Relaxed surfaces of MgHgTe2 (R3m)

Miller indices refer to the conventional cell with roughly a = 4.6 Å, c = 22.4 Å. A slab's termination, or an adsorbate's site, needn't be the most stable one. Unless it was free, the lattice is the bulk crystal's, which may come from another functional.

A (01-18) slab (7 Hg, 7 Mg and 14 Te atoms), relaxed in r2SCAN with the first 12 atoms held:
28
Lattice="4.6242 0 0 0 13.037 0 0 0 28.1763" pbc="T T F"
Hg 2.312 3.13 11.794
Te 0 4.78 11.824
Mg 2.312 9.672 11.828
Te 0 11.25 11.754
Te 2.312 1.5 14.121
Mg 0 6.392 14.125
Te 2.312 7.97 14.051
Hg 0 12.886 14.091
Te 0 4.689 16.348
Mg 2.312 3.111 16.422
Hg 2.312 9.606 16.388
Te 0 11.257 16.418
Te 0 4.826 6.986
Te 0 11.481 7.034
Mg 2.312 3.613 7.809
Hg 2.312 10.175 7.835
Hg 0 6.315 9.354
Mg 0 12.886 9.445
Te 2.312 1.443 9.492
Te 2.312 8.001 9.574
Te 2.312 1.38 18.609
Te 2.312 7.902 18.682
Hg 0 6.211 18.79
Mg 0 12.824 18.788
Hg 2.312 3.494 20.428
Mg 2.312 10.054 20.39
Te 0 11.317 21.098
Te 0 4.799 21.233

A (11-20) slab (7 Hg, 7 Mg and 14 Te atoms), relaxed in r2SCAN:
28
Lattice="7.9403 0 0 -2.693 7.543 0 0 0 28.1926" pbc="T T F"
Te 2.552 6.597 6.889
Te -0.178 2.821 7.018
Hg 2.233 3.968 7.743
Mg 7.594 0.193 7.769
Hg 1.409 7.466 9.288
Mg -1.285 3.731 9.395
Te 4.018 2.769 9.516
Te -1.324 6.53 9.531
Te 2.666 6.578 11.738
Te -0.059 2.758 11.759
Hg 2.622 3.736 11.819
Mg -2.61 7.496 11.824
Te 4.012 2.792 14.096
Mg -1.275 3.72 14.096
Te -1.341 6.518 14.096
Hg 1.351 7.49 14.096
Te -0.059 2.758 16.433
Hg 2.622 3.736 16.373
Mg -2.61 7.496 16.368
Te 2.666 6.578 16.455
Te 4.018 2.769 18.677
Te -1.324 6.53 18.662
Mg -1.285 3.731 18.798
Hg 1.409 7.466 18.905
Mg 7.594 0.193 20.424
Hg 2.233 3.968 20.449
Te -0.178 2.821 21.174
Te 2.552 6.597 21.304

A (01-18) slab (7 Hg, 7 Mg and 14 Te atoms), relaxed in r2SCAN with the first 16 atoms held:
28
Lattice="4.6242 0 0 0 13.037 0 0 0 30.4336" pbc="T T F"
Te 2.312 7.97 11.714
Te 2.312 1.5 11.784
Mg 0 6.392 11.788
Hg 0 12.886 11.754
Te 0 4.689 14.011
Mg 2.312 3.111 14.085
Hg 2.312 9.606 14.051
Te 0 11.257 14.081
Te 2.312 1.409 16.308
Hg 0 6.326 16.348
Te 2.312 7.976 16.378
Mg 0 12.868 16.382
Hg 2.312 3.045 18.645
Te 0 11.166 18.606
Te 0 4.696 18.675
Mg 2.312 9.588 18.679
Te 2.312 8.57 7.054
Hg 0 7.327 7.728
Te 0 4.942 9.303
Te 0 11.447 9.389
Mg 2.312 9.935 9.592
Hg 2.312 3.589 10.054
Hg 0 0.185 20.378
Mg 0 6.612 20.935
Te 2.312 8.103 20.943
Te 2.312 1.479 21.164
Mg 2.312 3.924 22.545
Te 0 5.038 23.282

A (10-14) slab (10 Hg, 10 Mg and 20 Te atoms), relaxed in r2SCAN with the first 20 atoms held:
40
Lattice="9.1886 0 0 0 9.2484 0 0 0 30.6398" pbc="T T F"
Te 0.041 2.312 12.052
Te 4.566 2.312 12.101
Te 0.041 6.936 12.052
Te 4.566 6.936 12.101
Hg 0.026 0 13.702
Mg 4.654 0 13.678
Hg 0.026 4.624 13.702
Mg 4.654 4.624 13.678
Te 2.368 0 15.311
Te 2.368 4.624 15.311
Te 6.893 0 15.36
Te 6.893 4.624 15.36
Mg 6.981 2.312 16.937
Mg 6.981 6.936 16.937
Hg 2.353 2.312 16.962
Hg 2.353 6.936 16.962
Te 0.032 2.312 18.619
Te 4.695 2.312 18.57
Te 0.032 6.936 18.619
Te 4.695 6.936 18.57
Hg 4.614 4.625 8.537
Te 7.243 4.622 8.704
Te 6.746 9.246 8.651
Te 2.001 4.626 8.804
Te 2.341 0.002 8.857
Mg 9.099 0.006 9.966
Hg 6.758 2.281 10.298
Hg 6.762 6.963 10.3
Mg 2.372 2.298 10.387
Mg 2.371 6.953 10.386
Mg 0.082 4.673 20.249
Mg 0.082 9.199 20.248
Hg 4.653 4.782 20.387
Hg 4.652 9.09 20.387
Mg 2.591 2.314 20.688
Te 7.014 0.315 21.941
Te 7.014 4.31 21.944
Te 2.3 4.687 21.909
Te 2.3 9.187 21.908
Hg 7.073 6.936 22.131

A (01-15) slab (5 Hg, 5 Mg and 10 Te atoms), relaxed in r2SCAN with the first 8 atoms held:
20
Lattice="4.6242 0 0 2.3121 10.0234 0 0 0 28.1416" pbc="T T F"
Te 2.312 5.566 11.585
Mg 4.624 4.047 12.018
Te 4.624 9.308 13.135
Hg 2.312 7.694 13.485
Te 4.624 2.899 14.573
Mg 2.312 1.38 15.006
Te 2.312 6.641 16.123
Hg 4.624 5.028 16.472
Te 2.312 4.602 7.05
Hg 4.624 3.57 8.137
Te 4.624 8.156 8.359
Mg 2.312 6.717 8.923
Hg 2.312 0.128 10.18
Te 4.624 1.83 10.338
Te 2.312 0.133 17.538
Mg 2.312 8.642 18.071
Hg 2.312 2.491 18.897
Te 4.624 3.964 19.316
Mg 4.624 6.529 20.327
Te 2.312 7.883 20.745
